Relaxed structures from a DFT study of interstitial H in amorphous In-Ga-Zn oxide (In:Ga:Zn = 1:1:2)

They can include metastable forms and reference structures, such as a clean host or a free molecule. Learned potentials proposed many of the starting structures, and made any amorphous part.

A periodic cell (Ga18HIn18O90Zn36, charge -1), relaxed in HSE06:
163
Lattice="12.801 0 0 0 12.801 0 0 0 12.801" pbc="T T T"
O 1.971 3.641 0.11
O 10.445 6.318 0.084
In 4.05 8.576 0.114
Zn 1.389 7.28 0.316
O 3.535 0.59 0.433
O 8.851 2.075 0.477
O 8.73 11.632 0.487
O 6.136 2.471 0.63
Zn 3.493 4.772 0.567
O 10.281 8.976 0.655
O 5.494 10.2 0.665
Zn 0.551 2.561 0.892
O 7.579 4.943 0.943
O 2.175 9.052 1.017
O 11.104 0.291 1.211
Zn 11.662 5.283 1.163
O 0.266 11.04 1.338
Zn 5.124 1.04 1.433
Ga 7.673 3.178 1.441
O 11.764 3.472 1.429
O 0.346 6.408 1.608
Zn 9.518 7.418 1.613
O 7.582 7.75 1.643
Zn 11.437 9.976 1.724
O 4.826 7.752 1.904
Ga 2.604 0.545 2.01
O 0.877 1.004 2.014
In 10.409 2.068 1.957
O 4.68 4.668 2.138
Zn 6.384 9.525 2.226
In 6.257 6.112 2.271
Zn 8.962 11.683 2.354
Ga 12.372 12.53 2.519
O 2.998 11.62 2.591
O 3.714 1.801 2.774
O 8.94 3.252 2.819
In 1.608 10.047 2.785
O 10.618 6.366 2.888
O 5.693 12.668 2.945
Ga 12.38 7.055 3.125
O 12.489 8.914 3.107
O 7.884 10.285 3.168
O 10.793 11.337 3.191
Ga 4.451 3.314 3.375
O 8.447 0.407 3.563
Ga 4.221 8.241 3.597
O 11.45 1.168 3.689
O 5.133 9.847 3.828
Ga 4.416 11.563 3.772
O 7.577 5.5 3.903
O 6.177 2.668 3.967
In 9.662 4.795 4.037
O 0.56 11.611 4.026
Ga 6.721 0.852 4.114
O 2.519 8.621 4.126
O 5.054 6.781 4.312
O 11.633 3.936 4.59
O 0.343 6.447 4.647
In 10.083 0.083 4.821
O 3.519 3.974 4.84
Ga 8.316 9.767 4.771
In 11.925 10.197 4.755
Ga 12.349 2.279 4.862
O 10.074 9.158 4.879
O 1.302 1.746 5.067
Zn 7.016 3.933 5.183
Zn 6.746 6.692 5.212
O 3.515 12.06 5.306
Zn 1.635 12.56 5.421
Zn 4.26 5.57 5.659
O 7.848 8.153 5.681
O 6.21 0.269 5.818
O 8.818 3.664 5.833
O 10.19 6.124 5.775
In 1.535 7.674 5.784
Ga 2.433 2.934 5.906
Ga 9.69 7.806 6.023
In 12.259 5.233 6.108
O 11.038 11.537 6.111
O 0.304 9.262 6.186
H 4.591 9.252 6.299
O 11.565 1.702 6.446
O 8.986 0.608 6.468
O 6.108 5.262 6.454
O 8.012 10.669 6.451
Zn 4.378 0.212 6.706
O 2.993 6.517 6.745
O 1.167 3.916 6.9
O 5.08 8.665 6.883
Ga 7.508 12.489 6.94
O 3.623 2.083 7.013
Zn 9.745 2.33 6.982
Zn 9.372 4.962 7.16
Zn 6.894 9.173 7.196
Zn 9.898 10.499 7.337
O 0.31 6.642 7.444
O 1.035 12.216 7.377
Zn 11.886 12.759 7.475
Zn 1.066 10.324 7.597
O 11.155 4.328 7.712
O 10.07 8.519 7.678
Zn 12.584 2.841 7.946
Zn 1.833 5.389 8.134
Zn 3.818 7.669 8.147
Zn 6.545 5.991 8.207
Zn 11.9 7.875 8.249
O 2.597 9.359 8.386
O 4.377 12.602 8.576
O 8.378 5.474 8.671
O 7.28 8.034 8.686
O 7.465 12.455 8.742
O 10.541 11.569 8.811
O 9.475 2.155 8.926
O 12.35 1.155 9.008
In 3.848 2.306 9.008
O 12.677 9.49 9.089
Zn 1.182 0.148 9.345
Zn 9.214 0.2 9.357
O 5.056 6.319 9.416
O 2.42 6.72 9.49
Zn 8.548 3.684 9.614
O 2.881 4.154 9.614
Zn 11.386 5.091 9.58
In 9.105 7.575 9.562
In 3.726 10.762 9.574
O 12.758 3.768 9.796
O 11.08 6.923 9.838
Zn 5.969 0.169 9.895
In 1.505 8.427 10.046
In 5.878 8.931 10.042
Ga 11.367 10.446 10.03
O 2.432 1.447 10.219
O 5.465 2.082 10.23
In 11.175 2.255 10.462
Ga 3.577 5.678 10.583
O 1.949 11.649 10.582
O 10.084 9.257 10.664
O 10.145 4.075 10.828
In 1.468 3.112 11.013
O 7.314 4.113 11.042
Zn 6.251 5.924 11.086
O 4.835 11.75 11.087
O 10.009 0.538 11.155
O 8.087 6.862 11.282
O 2.92 9.376 11.276
Zn 3.236 0.105 11.483
O 7.357 9.84 11.46
O 12.139 11.155 11.506
O 7.005 0.094 11.743
Ga 5.878 3.112 11.687
O 4.765 4.614 11.745
O 5.563 7.683 11.763
Zn 11.189 7.858 11.828
O 0.3 8.33 11.783
O 12.688 1.785 11.877
In 8.931 5.133 12.143
Zn 11.775 0.065 12.247
Zn 9.227 10.118 12.215
Ga 6.273 11.237 12.179
O 2.972 6.444 12.296
In 1.167 10.356 12.279
Ga 8.653 0.462 12.423
Zn 7.263 8.169 12.596
